Relaxed structures from a DFT study of the reaction As (adatom) + Si (top layer) → As (top layer) + Si (adatom) (incorporation of an adatom) on clean Si(001)-2×1, strained by −1.5% in its plane

They can include metastable forms and reference structures, such as a clean host or a free molecule. Learned potentials proposed many of the starting structures, and made any amorphous part.

A slab (AsH32Si112, net moment 1 μB), relaxed in r2SCAN+rVV10 with the first 64 atoms held:
145
Lattice="15.1441 0 0 0 15.1441 0 0 0 22.5" pbc="T T F"
H 1.893 0.771 6
H 5.679 0.771 6
H 9.465 0.771 6
H 13.251 0.771 6
H 1.893 3.015 6
H 5.679 3.015 6
H 9.465 3.015 6
H 13.251 3.015 6
H 1.893 4.557 6
H 5.679 4.557 6
H 9.465 4.557 6
H 13.251 4.557 6
H 1.893 6.801 6
H 5.679 6.801 6
H 9.465 6.801 6
H 13.251 6.801 6
H 1.893 8.343 6
H 5.679 8.343 6
H 9.465 8.343 6
H 13.251 8.343 6
H 1.893 10.587 6
H 5.679 10.587 6
H 9.465 10.587 6
H 13.251 10.587 6
H 1.893 12.129 6
H 5.679 12.129 6
H 9.465 12.129 6
H 13.251 12.129 6
H 1.893 14.373 6
H 5.679 14.373 6
H 9.465 14.373 6
H 13.251 14.373 6
Si 1.893 1.893 6.98
Si 5.679 1.893 6.98
Si 9.465 1.893 6.98
Si 13.251 1.893 6.98
Si 1.893 5.679 6.98
Si 5.679 5.679 6.98
Si 9.465 5.679 6.98
Si 13.251 5.679 6.98
Si 1.893 9.465 6.98
Si 5.679 9.465 6.98
Si 9.465 9.465 6.98
Si 13.251 9.465 6.98
Si 1.893 13.251 6.98
Si 5.679 13.251 6.98
Si 9.465 13.251 6.98
Si 13.251 13.251 6.98
Si 0 1.893 8.354
Si 3.786 1.893 8.354
Si 7.572 1.893 8.354
Si 11.358 1.893 8.354
Si 0 5.679 8.354
Si 3.786 5.679 8.354
Si 7.572 5.679 8.354
Si 11.358 5.679 8.354
Si 0 9.465 8.354
Si 3.786 9.465 8.354
Si 7.572 9.465 8.354
Si 11.358 9.465 8.354
Si 0 13.251 8.354
Si 3.786 13.251 8.354
Si 7.572 13.251 8.354
Si 11.358 13.251 8.354
Si 3.849 0 9.725
Si 7.556 0 9.728
Si 11.419 0 9.728
Si 15.124 0 9.729
Si 3.805 3.785 9.724
Si 7.511 3.786 9.725
Si 11.378 3.783 9.72
Si 15.086 3.784 9.721
Si 3.852 7.572 9.728
Si 7.552 7.572 9.729
Si 11.406 7.572 9.731
Si 15.125 7.572 9.728
Si 3.805 11.359 9.724
Si 7.511 11.359 9.725
Si 11.378 11.361 9.72
Si 15.086 11.36 9.721
Si 1.92 0 11.002
Si 9.492 0 11.01
Si 1.868 3.786 11.001
Si 9.445 3.783 10.996
Si 1.921 7.572 11.003
Si 9.481 7.572 11.02
Si 1.868 11.358 11.001
Si 9.445 11.359 10.996
Si 5.707 0 11.193
Si 13.275 0 11.2
Si 5.65 3.786 11.191
Si 13.226 3.776 11.182
Si 5.708 7.572 11.204
Si 13.27 7.572 11.191
Si 5.65 11.359 11.191
Si 13.226 11.369 11.182
Si 1.89 1.893 12.347
Si 1.894 5.678 12.347
Si 9.431 5.667 12.348
Si 1.894 9.466 12.347
Si 9.43 9.476 12.349
Si 9.457 13.246 12.35
Si 1.89 13.25 12.347
Si 9.457 1.896 12.351
Si 5.676 1.893 12.611
Si 13.245 1.895 12.619
Si 5.682 5.67 12.619
Si 13.271 5.667 12.595
Si 5.682 9.475 12.618
Si 13.271 9.478 12.595
Si 13.245 13.249 12.62
Si 5.676 13.252 12.612
Si 11.269 5.672 13.845
Si 11.269 9.475 13.845
Si 3.686 1.784 13.889
Si 11.252 1.773 13.9
Si 0.094 2.006 13.891
Si 7.66 2.005 13.897
Si 0.101 5.56 13.892
Si 7.676 5.561 13.888
Si 3.691 5.792 13.89
Si 3.691 9.356 13.889
Si 0.101 9.582 13.891
Si 7.675 9.583 13.888
Si 0.095 13.136 13.892
Si 7.661 13.139 13.896
Si 3.687 13.365 13.89
Si 11.251 13.373 13.899
Si 0.987 -0.001 14.628
Si 8.555 0 14.628
Si 2.794 3.789 14.63
Si 0.985 7.571 14.626
Si 2.795 11.359 14.63
Si 10.299 3.736 14.658
Si 10.298 11.41 14.658
Si 8.214 7.572 14.96
Si 10.566 7.573 14.983
Si 3.201 0.002 15.387
Si 10.768 0.001 15.396
Si 0.58 3.782 15.395
Si 8.091 3.784 15.412
Si 3.199 7.574 15.385
Si 0.58 11.359 15.394
Si 8.09 11.361 15.412
As 9.385 7.578 17.021

A slab (AsH32Si112, net moment 1 μB), relaxed in r2SCAN+rVV10 with the first 64 atoms held:
145
Lattice="15.1441 0 0 0 15.1441 0 0 0 22.5" pbc="T T F"
H 1.893 0.771 6
H 5.679 0.771 6
H 9.465 0.771 6
H 13.251 0.771 6
H 1.893 3.015 6
H 5.679 3.015 6
H 9.465 3.015 6
H 13.251 3.015 6
H 1.893 4.557 6
H 5.679 4.557 6
H 9.465 4.557 6
H 13.251 4.557 6
H 1.893 6.801 6
H 5.679 6.801 6
H 9.465 6.801 6
H 13.251 6.801 6
H 1.893 8.343 6
H 5.679 8.343 6
H 9.465 8.343 6
H 13.251 8.343 6
H 1.893 10.587 6
H 5.679 10.587 6
H 9.465 10.587 6
H 13.251 10.587 6
H 1.893 12.129 6
H 5.679 12.129 6
H 9.465 12.129 6
H 13.251 12.129 6
H 1.893 14.373 6
H 5.679 14.373 6
H 9.465 14.373 6
H 13.251 14.373 6
Si 1.893 1.893 6.98
Si 5.679 1.893 6.98
Si 9.465 1.893 6.98
Si 13.251 1.893 6.98
Si 1.893 5.679 6.98
Si 5.679 5.679 6.98
Si 9.465 5.679 6.98
Si 13.251 5.679 6.98
Si 1.893 9.465 6.98
Si 5.679 9.465 6.98
Si 9.465 9.465 6.98
Si 13.251 9.465 6.98
Si 1.893 13.251 6.98
Si 5.679 13.251 6.98
Si 9.465 13.251 6.98
Si 13.251 13.251 6.98
Si 0 1.893 8.354
Si 3.786 1.893 8.354
Si 7.572 1.893 8.354
Si 11.358 1.893 8.354
Si 0 5.679 8.354
Si 3.786 5.679 8.354
Si 7.572 5.679 8.354
Si 11.358 5.679 8.354
Si 0 9.465 8.354
Si 3.786 9.465 8.354
Si 7.572 9.465 8.354
Si 11.358 9.465 8.354
Si 0 13.251 8.354
Si 3.786 13.251 8.354
Si 7.572 13.251 8.354
Si 11.358 13.251 8.354
Si 3.844 -0.001 9.723
Si 7.564 0.003 9.737
Si 11.412 0.003 9.735
Si 15.111 0.004 9.738
Si 3.802 3.784 9.719
Si 7.51 3.787 9.729
Si 11.369 3.786 9.721
Si 15.101 3.775 9.703
Si 0.001 7.583 9.706
Si 3.849 7.574 9.721
Si 7.551 7.572 9.73
Si 11.4 7.57 9.727
Si 3.806 11.36 9.722
Si 7.527 11.352 9.741
Si 11.375 11.356 9.729
Si 15.078 11.358 9.729
Si 1.915 0.002 11.001
Si 9.497 0.015 11.038
Si 1.867 3.783 10.999
Si 9.44 3.771 11.016
Si 1.922 7.575 11.002
Si 9.479 7.556 11.033
Si 9.459 11.339 11.038
Si 1.867 11.362 10.997
Si 13.247 3.747 11.139
Si 13.292 7.608 11.138
Si 13.259 0.019 11.22
Si 5.64 3.778 11.183
Si 5.698 7.574 11.191
Si 5.65 11.362 11.19
Si 13.216 11.368 11.201
Si 5.702 15.141 11.187
Si 1.885 1.894 12.349
Si 1.874 5.678 12.341
Si 1.892 9.471 12.343
Si 1.889 13.253 12.346
Si 9.476 1.908 12.398
Si 9.322 5.655 12.365
Si 9.455 9.434 12.397
Si 9.467 13.248 12.362
Si 13.35 5.677 12.452
Si 5.669 1.885 12.601
Si 5.637 5.671 12.591
Si 5.668 9.473 12.607
Si 13.261 9.462 12.612
Si 5.678 13.253 12.612
Si 13.239 13.259 12.63
Si 13.216 1.922 12.653
Si 11.34 5.682 13.598
Si 3.685 1.781 13.887
Si 0.086 2.013 13.89
Si 7.641 2.018 13.889
Si 0.078 5.564 13.884
Si 7.577 5.55 13.907
Si 3.664 5.787 13.878
Si 3.682 9.353 13.888
Si 11.291 9.395 13.935
Si 0.1 9.588 13.886
Si 7.65 9.553 13.888
Si 0.094 13.144 13.89
Si 7.667 13.158 13.891
Si 3.686 13.364 13.888
Si 11.252 13.392 13.92
Si 11.227 1.92 13.976
Si 0.985 0.008 14.628
Si 8.541 0.026 14.636
Si 2.78 3.782 14.625
Si 0.971 7.572 14.615
Si 2.793 11.36 14.629
Si 10.329 11.394 14.672
Si 10.315 3.902 14.948
Si 10.451 7.445 14.972
Si 8.112 7.548 14.975
Si 3.199 0.002 15.384
Si 10.747 0.051 15.385
Si 0.561 3.79 15.392
Si 7.999 3.785 15.427
Si 3.183 7.566 15.379
Si 0.577 11.364 15.392
Si 8.115 11.358 15.362
As 11.633 5.635 15.971

A slab (AsH32Si112, net moment 1 μB), relaxed in r2SCAN+rVV10 with the first 64 atoms held:
145
Lattice="15.1441 0 0 0 15.1441 0 0 0 22.5" pbc="T T F"
H 1.893 0.771 6
H 5.679 0.771 6
H 9.465 0.771 6
H 13.251 0.771 6
H 1.893 3.015 6
H 5.679 3.015 6
H 9.465 3.015 6
H 13.251 3.015 6
H 1.893 4.557 6
H 5.679 4.557 6
H 9.465 4.557 6
H 13.251 4.557 6
H 1.893 6.801 6
H 5.679 6.801 6
H 9.465 6.801 6
H 13.251 6.801 6
H 1.893 8.343 6
H 5.679 8.343 6
H 9.465 8.343 6
H 13.251 8.343 6
H 1.893 10.587 6
H 5.679 10.587 6
H 9.465 10.587 6
H 13.251 10.587 6
H 1.893 12.129 6
H 5.679 12.129 6
H 9.465 12.129 6
H 13.251 12.129 6
H 1.893 14.373 6
H 5.679 14.373 6
H 9.465 14.373 6
H 13.251 14.373 6
Si 1.893 1.893 6.98
Si 5.679 1.893 6.98
Si 9.465 1.893 6.98
Si 13.251 1.893 6.98
Si 1.893 5.679 6.98
Si 5.679 5.679 6.98
Si 9.465 5.679 6.98
Si 13.251 5.679 6.98
Si 1.893 9.465 6.98
Si 5.679 9.465 6.98
Si 9.465 9.465 6.98
Si 13.251 9.465 6.98
Si 1.893 13.251 6.98
Si 5.679 13.251 6.98
Si 9.465 13.251 6.98
Si 13.251 13.251 6.98
Si 0 1.893 8.354
Si 3.786 1.893 8.354
Si 7.572 1.893 8.354
Si 11.358 1.893 8.354
Si 0 5.679 8.354
Si 3.786 5.679 8.354
Si 7.572 5.679 8.354
Si 11.358 5.679 8.354
Si 0 9.465 8.354
Si 3.786 9.465 8.354
Si 7.572 9.465 8.354
Si 11.358 9.465 8.354
Si 0 13.251 8.354
Si 3.786 13.251 8.354
Si 7.572 13.251 8.354
Si 11.358 13.251 8.354
Si 7.567 0.005 9.738
Si 11.41 0.003 9.737
Si 15.109 0.002 9.736
Si 3.807 3.786 9.725
Si 7.519 3.785 9.728
Si 11.373 3.784 9.721
Si 15.103 3.774 9.706
Si -0.001 7.582 9.709
Si 3.838 7.575 9.716
Si 7.546 7.575 9.721
Si 11.415 7.572 9.715
Si 3.809 11.357 9.73
Si 7.524 11.352 9.741
Si 11.373 11.357 9.732
Si 15.073 11.355 9.734
Si 3.841 15.142 9.72
Si 9.497 0.028 11.049
Si 1.871 3.785 11.002
Si 9.443 3.786 11.017
Si 1.919 7.573 11.006
Si 9.486 7.581 10.991
Si 9.454 11.35 11.039
Si 1.865 11.358 11.001
Si 1.913 15.142 10.999
Si 13.248 3.744 11.143
Si 13.292 7.598 11.144
Si 13.259 0.007 11.22
Si 5.656 3.79 11.19
Si 5.687 7.586 11.176
Si 13.208 11.349 11.213
Si 5.657 11.353 11.204
Si 5.7 15.133 11.181
Si 1.888 1.891 12.344
Si 1.872 5.677 12.349
Si 9.4 5.694 12.325
Si 1.887 9.468 12.35
Si 1.887 13.251 12.346
Si 9.516 1.932 12.411
Si 9.461 9.438 12.374
Si 9.466 13.257 12.37
Si 13.321 5.67 12.46
Si 5.648 1.882 12.588
Si 13.228 1.908 12.65
Si 5.633 5.698 12.588
Si 13.233 9.44 12.633
Si 5.679 9.457 12.626
Si 13.238 13.247 12.631
Si 5.677 13.252 12.618
Si 11.324 5.676 13.639
Si 7.627 5.756 13.829
Si 3.678 1.775 13.89
Si 7.632 1.93 13.854
Si 0.094 2.007 13.886
Si 0.061 5.564 13.881
Si 3.665 5.795 13.888
Si 3.681 9.345 13.896
Si 7.692 9.485 13.877
Si 0.088 9.576 13.889
Si 0.093 13.137 13.893
Si 7.663 13.133 13.904
Si 3.683 13.361 13.889
Si 11.251 13.354 13.923
Si 11.258 1.91 13.999
Si 11.246 9.334 13.952
Si 0.983 0.001 14.631
Si 2.784 3.785 14.622
Si 0.957 7.563 14.626
Si 2.794 11.353 14.631
Si 10.324 11.351 14.672
Si 8.585 15.122 14.667
Si 8.251 3.85 15.015
Si 10.61 3.921 15.118
Si 10.451 7.406 15.106
As 8.032 7.585 15.305
Si 8.109 11.309 15.344
Si 10.79 0.024 15.389
Si 0.564 3.79 15.381
Si 3.173 7.566 15.394
Si 0.577 11.356 15.389
Si 3.199 15.14 15.39
Si 11.836 5.743 15.995

A slab (AsH32Si112, net moment 1 μB), relaxed in r2SCAN+rVV10 with the first 64 atoms held:
145
Lattice="15.1441 0 0 0 15.1441 0 0 0 22.5" pbc="T T F"
H 1.893 0.771 6
H 5.679 0.771 6
H 9.465 0.771 6
H 13.251 0.771 6
H 1.893 3.015 6
H 5.679 3.015 6
H 9.465 3.015 6
H 13.251 3.015 6
H 1.893 4.557 6
H 5.679 4.557 6
H 9.465 4.557 6
H 13.251 4.557 6
H 1.893 6.801 6
H 5.679 6.801 6
H 9.465 6.801 6
H 13.251 6.801 6
H 1.893 8.343 6
H 5.679 8.343 6
H 9.465 8.343 6
H 13.251 8.343 6
H 1.893 10.587 6
H 5.679 10.587 6
H 9.465 10.587 6
H 13.251 10.587 6
H 1.893 12.129 6
H 5.679 12.129 6
H 9.465 12.129 6
H 13.251 12.129 6
H 1.893 14.373 6
H 5.679 14.373 6
H 9.465 14.373 6
H 13.251 14.373 6
Si 1.893 1.893 6.98
Si 5.679 1.893 6.98
Si 9.465 1.893 6.98
Si 13.251 1.893 6.98
Si 1.893 5.679 6.98
Si 5.679 5.679 6.98
Si 9.465 5.679 6.98
Si 13.251 5.679 6.98
Si 1.893 9.465 6.98
Si 5.679 9.465 6.98
Si 9.465 9.465 6.98
Si 13.251 9.465 6.98
Si 1.893 13.251 6.98
Si 5.679 13.251 6.98
Si 9.465 13.251 6.98
Si 13.251 13.251 6.98
Si 0 1.893 8.354
Si 3.786 1.893 8.354
Si 7.572 1.893 8.354
Si 11.358 1.893 8.354
Si 0 5.679 8.354
Si 3.786 5.679 8.354
Si 7.572 5.679 8.354
Si 11.358 5.679 8.354
Si 0 9.465 8.354
Si 3.786 9.465 8.354
Si 7.572 9.465 8.354
Si 11.358 9.465 8.354
Si 0 13.251 8.354
Si 3.786 13.251 8.354
Si 7.572 13.251 8.354
Si 11.358 13.251 8.354
Si 3.841 0.002 9.72
Si 3.808 3.787 9.729
Si 7.524 3.792 9.742
Si 11.374 3.787 9.732
Si 15.074 3.79 9.734
Si 3.838 7.569 9.716
Si 7.545 7.569 9.72
Si 11.414 7.573 9.715
Si 15.142 7.562 9.709
Si 3.808 11.358 9.724
Si 7.519 11.359 9.729
Si 11.374 11.36 9.722
Si 15.104 11.37 9.705
Si 7.566 15.139 9.738
Si 11.41 15.141 9.738
Si 15.11 15.142 9.736
Si 1.913 0.001 10.999
Si 1.865 3.785 11.001
Si 9.454 3.797 11.039
Si 1.919 7.571 11.006
Si 9.485 7.565 10.991
Si 1.871 11.359 11.002
Si 9.444 11.357 11.018
Si 9.496 15.115 11.049
Si 13.292 7.546 11.145
Si 13.249 11.4 11.143
Si 5.699 0.011 11.18
Si 5.656 3.792 11.204
Si 13.209 3.795 11.213
Si 5.687 7.559 11.175
Si 5.655 11.354 11.19
Si 13.26 15.137 11.22
Si 1.888 1.892 12.346
Si 1.887 5.676 12.349
Si 9.4 9.449 12.326
Si 1.872 9.466 12.349
Si 1.889 13.253 12.344
Si 9.466 1.887 12.368
Si 9.462 5.708 12.373
Si 9.517 13.211 12.411
Si 13.321 9.474 12.46
Si 5.675 1.892 12.617
Si 13.24 1.898 12.63
Si 5.677 5.688 12.625
Si 13.235 5.705 12.633
Si 5.632 9.446 12.588
Si 5.646 13.262 12.588
Si 13.229 13.236 12.651
Si 11.325 9.469 13.64
Si 7.626 9.388 13.828
Si 3.683 1.786 13.889
Si 11.252 1.79 13.92
Si 0.094 2.005 13.893
Si 7.662 2.009 13.902
Si 0.089 5.565 13.889
Si 7.691 5.662 13.875
Si 3.681 5.802 13.896
Si 3.664 9.351 13.887
Si 0.06 9.578 13.881
Si 0.096 13.134 13.886
Si 7.631 13.214 13.853
Si 3.678 13.372 13.893
Si 11.247 5.811 13.951
Si 11.26 13.235 13.999
Si 2.794 3.794 14.631
Si 0.958 7.579 14.627
Si 2.784 11.362 14.622
Si 0.985 15.141 14.63
Si 8.587 0.021 14.665
Si 10.325 3.794 14.671
Si 8.252 11.295 15.013
Si 10.452 7.738 15.106
Si 10.611 11.223 15.119
Si 8.108 3.837 15.337
As 8.033 7.56 15.305
Si 3.199 0.007 15.393
Si 0.578 3.786 15.39
Si 3.174 7.581 15.394
Si 0.564 11.351 15.381
Si 10.794 15.121 15.39
Si 11.837 9.401 15.995

A slab (AsH32Si112, net moment 1 μB), relaxed in r2SCAN+rVV10 with the first 64 atoms held:
145
Lattice="15.1441 0 0 0 15.1441 0 0 0 22.5" pbc="T T F"
H 1.893 0.771 6
H 5.679 0.771 6
H 9.465 0.771 6
H 13.251 0.771 6
H 1.893 3.015 6
H 5.679 3.015 6
H 9.465 3.015 6
H 13.251 3.015 6
H 1.893 4.557 6
H 5.679 4.557 6
H 9.465 4.557 6
H 13.251 4.557 6
H 1.893 6.801 6
H 5.679 6.801 6
H 9.465 6.801 6
H 13.251 6.801 6
H 1.893 8.343 6
H 5.679 8.343 6
H 9.465 8.343 6
H 13.251 8.343 6
H 1.893 10.587 6
H 5.679 10.587 6
H 9.465 10.587 6
H 13.251 10.587 6
H 1.893 12.129 6
H 5.679 12.129 6
H 9.465 12.129 6
H 13.251 12.129 6
H 1.893 14.373 6
H 5.679 14.373 6
H 9.465 14.373 6
H 13.251 14.373 6
Si 1.893 1.893 6.98
Si 5.679 1.893 6.98
Si 9.465 1.893 6.98
Si 13.251 1.893 6.98
Si 1.893 5.679 6.98
Si 5.679 5.679 6.98
Si 9.465 5.679 6.98
Si 13.251 5.679 6.98
Si 1.893 9.465 6.98
Si 5.679 9.465 6.98
Si 9.465 9.465 6.98
Si 13.251 9.465 6.98
Si 1.893 13.251 6.98
Si 5.679 13.251 6.98
Si 9.465 13.251 6.98
Si 13.251 13.251 6.98
Si 0 1.893 8.354
Si 3.786 1.893 8.354
Si 7.572 1.893 8.354
Si 11.358 1.893 8.354
Si 0 5.679 8.354
Si 3.786 5.679 8.354
Si 7.572 5.679 8.354
Si 11.358 5.679 8.354
Si 0 9.465 8.354
Si 3.786 9.465 8.354
Si 7.572 9.465 8.354
Si 11.358 9.465 8.354
Si 0 13.251 8.354
Si 3.786 13.251 8.354
Si 7.572 13.251 8.354
Si 11.358 13.251 8.354
Si 3.806 -0.001 9.725
Si 7.527 0.007 9.743
Si 11.371 0.002 9.734
Si 15.075 0.002 9.732
Si 3.846 3.785 9.723
Si 7.55 3.783 9.726
Si 11.405 3.785 9.725
Si 15.142 3.776 9.709
Si 3.797 7.574 9.718
Si 7.513 7.573 9.722
Si 11.384 7.573 9.711
Si 15.103 7.584 9.706
Si 3.844 11.358 9.725
Si 7.562 11.354 9.735
Si 11.413 11.355 9.736
Si 15.109 11.354 9.739
Si 9.454 0.021 11.048
Si 1.921 3.785 11.005
Si 9.478 3.778 11.017
Si 1.867 7.573 11.005
Si 9.45 7.574 10.988
Si 9.494 11.343 11.037
Si 1.914 11.356 11.001
Si 1.866 15.141 10.999
Si 13.292 3.755 11.145
Si 13.249 7.609 11.144
Si 5.653 0 11.196
Si 13.212 0.001 11.208
Si 5.7 3.782 11.191
Si 5.642 7.579 11.174
Si 13.257 11.342 11.225
Si 5.704 11.363 11.19
Si 1.89 1.889 12.345
Si 9.402 5.688 12.321
Si 1.888 13.249 12.346
Si 9.464 1.923 12.414
Si 1.871 5.679 12.35
Si 9.512 9.43 12.369
Si 1.886 9.465 12.35
Si 9.468 13.249 12.366
Si 13.323 5.684 12.461
Si 5.671 1.89 12.617
Si 13.246 1.906 12.629
Si 5.632 5.693 12.586
Si 5.658 9.464 12.6
Si 13.24 13.249 12.63
Si 5.677 13.25 12.617
Si 13.217 9.438 12.658
Si 11.325 5.692 13.638
Si 7.629 5.742 13.821
Si 7.673 9.377 13.828
Si 0.097 1.774 13.887
Si 7.655 1.823 13.902
Si 3.681 2.013 13.892
Si 3.666 5.574 13.886
Si 0.06 5.79 13.885
Si 0.088 9.343 13.894
Si 3.68 9.582 13.897
Si 3.684 13.143 13.888
Si 11.252 13.145 13.917
Si 7.667 13.349 13.899
Si 0.095 13.36 13.892
Si 11.282 2.022 13.971
Si 11.222 9.444 13.983
Si 2.793 0.006 14.631
Si 0.964 3.79 14.622
Si 2.776 7.578 14.627
Si 0.98 11.35 14.633
Si 10.343 0.007 14.678
Si 8.576 11.353 14.657
Si 8.185 3.814 14.991
Si 10.538 3.961 15.135
Si 10.516 7.442 15.082
As 8.086 7.556 15.316
Si 8.126 0.009 15.364
Si 3.181 3.796 15.386
Si 0.558 7.562 15.389
Si 10.777 11.328 15.377
Si 3.197 11.365 15.39
Si 0.578 15.141 15.392
Si 11.836 5.725 15.995

A slab (AsH32Si112, net moment 1 μB), relaxed in r2SCAN+rVV10 with the first 64 atoms held:
145
Lattice="15.1441 0 0 0 15.1441 0 0 0 22.5" pbc="T T F"
H 1.893 0.771 6
H 5.679 0.771 6
H 9.465 0.771 6
H 13.251 0.771 6
H 1.893 3.015 6
H 5.679 3.015 6
H 9.465 3.015 6
H 13.251 3.015 6
H 1.893 4.557 6
H 5.679 4.557 6
H 9.465 4.557 6
H 13.251 4.557 6
H 1.893 6.801 6
H 5.679 6.801 6
H 9.465 6.801 6
H 13.251 6.801 6
H 1.893 8.343 6
H 5.679 8.343 6
H 9.465 8.343 6
H 13.251 8.343 6
H 1.893 10.587 6
H 5.679 10.587 6
H 9.465 10.587 6
H 13.251 10.587 6
H 1.893 12.129 6
H 5.679 12.129 6
H 9.465 12.129 6
H 13.251 12.129 6
H 1.893 14.373 6
H 5.679 14.373 6
H 9.465 14.373 6
H 13.251 14.373 6
Si 1.893 1.893 6.98
Si 5.679 1.893 6.98
Si 9.465 1.893 6.98
Si 13.251 1.893 6.98
Si 1.893 5.679 6.98
Si 5.679 5.679 6.98
Si 9.465 5.679 6.98
Si 13.251 5.679 6.98
Si 1.893 9.465 6.98
Si 5.679 9.465 6.98
Si 9.465 9.465 6.98
Si 13.251 9.465 6.98
Si 1.893 13.251 6.98
Si 5.679 13.251 6.98
Si 9.465 13.251 6.98
Si 13.251 13.251 6.98
Si 0 1.893 8.354
Si 3.786 1.893 8.354
Si 7.572 1.893 8.354
Si 11.358 1.893 8.354
Si 0 5.679 8.354
Si 3.786 5.679 8.354
Si 7.572 5.679 8.354
Si 11.358 5.679 8.354
Si 0 9.465 8.354
Si 3.786 9.465 8.354
Si 7.572 9.465 8.354
Si 11.358 9.465 8.354
Si 0 13.251 8.354
Si 3.786 13.251 8.354
Si 7.572 13.251 8.354
Si 11.358 13.251 8.354
Si 3.807 0.001 9.726
Si 3.844 3.786 9.724
Si 7.562 3.79 9.735
Si 11.412 3.789 9.736
Si 15.109 3.79 9.739
Si 3.798 7.57 9.719
Si 7.514 7.571 9.722
Si 11.384 7.571 9.711
Si 15.102 7.56 9.706
Si 3.847 11.359 9.723
Si 7.549 11.362 9.726
Si 11.405 11.359 9.725
Si 15.142 11.368 9.709
Si 7.528 15.137 9.743
Si 11.371 15.141 9.733
Si 15.074 15.142 9.732
Si 1.866 0.003 10.999
Si 1.913 3.788 11.001
Si 9.494 3.801 11.037
Si 1.867 7.572 11.004
Si 9.451 7.57 10.988
Si 1.921 11.359 11.005
Si 9.477 11.366 11.018
Si 9.455 15.123 11.049
Si 13.249 7.535 11.144
Si 13.291 11.39 11.146
Si 5.653 0 11.196
Si 13.211 -0.001 11.208
Si 5.705 3.781 11.19
Si 13.257 3.802 11.224
Si 5.643 7.565 11.174
Si 5.7 11.362 11.192
Si 1.888 1.895 12.346
Si 1.886 5.679 12.35
Si 1.871 9.465 12.35
Si 9.4 9.456 12.32
Si 1.889 13.255 12.345
Si 9.467 1.895 12.366
Si 9.511 5.714 12.369
Si 9.464 13.221 12.415
Si 13.322 9.461 12.462
Si 5.678 1.894 12.617
Si 13.239 1.895 12.63
Si 5.659 5.68 12.6
Si 5.632 9.451 12.586
Si 13.245 13.238 12.628
Si 5.672 13.254 12.617
Si 13.217 5.706 12.657
Si 11.323 9.456 13.637
Si 7.673 5.767 13.83
Si 7.628 9.404 13.822
Si 0.094 1.782 13.891
Si 7.668 1.794 13.899
Si 3.684 2.003 13.888
Si 11.251 2.001 13.917
Si 3.681 5.565 13.895
Si 0.088 5.798 13.893
Si 0.06 9.351 13.885
Si 3.665 9.572 13.886
Si 3.681 13.133 13.891
Si 7.655 13.32 13.902
Si 0.096 13.367 13.886
Si 11.222 5.7 13.983
Si 11.282 13.123 13.972
Si 0.982 3.791 14.631
Si 2.776 7.568 14.626
Si 0.963 11.351 14.622
Si 2.793 15.14 14.629
Si 8.573 3.791 14.66
Si 10.343 15.139 14.679
Si 8.183 11.33 14.995
Si 10.517 7.703 15.08
Si 10.536 11.184 15.136
As 8.088 7.589 15.316
Si 0.577 0.001 15.39
Si 3.198 3.782 15.389
Si 10.775 3.817 15.378
Si 0.558 7.579 15.389
Si 3.181 11.35 15.387
Si 8.126 15.135 15.364
Si 11.836 9.421 15.995
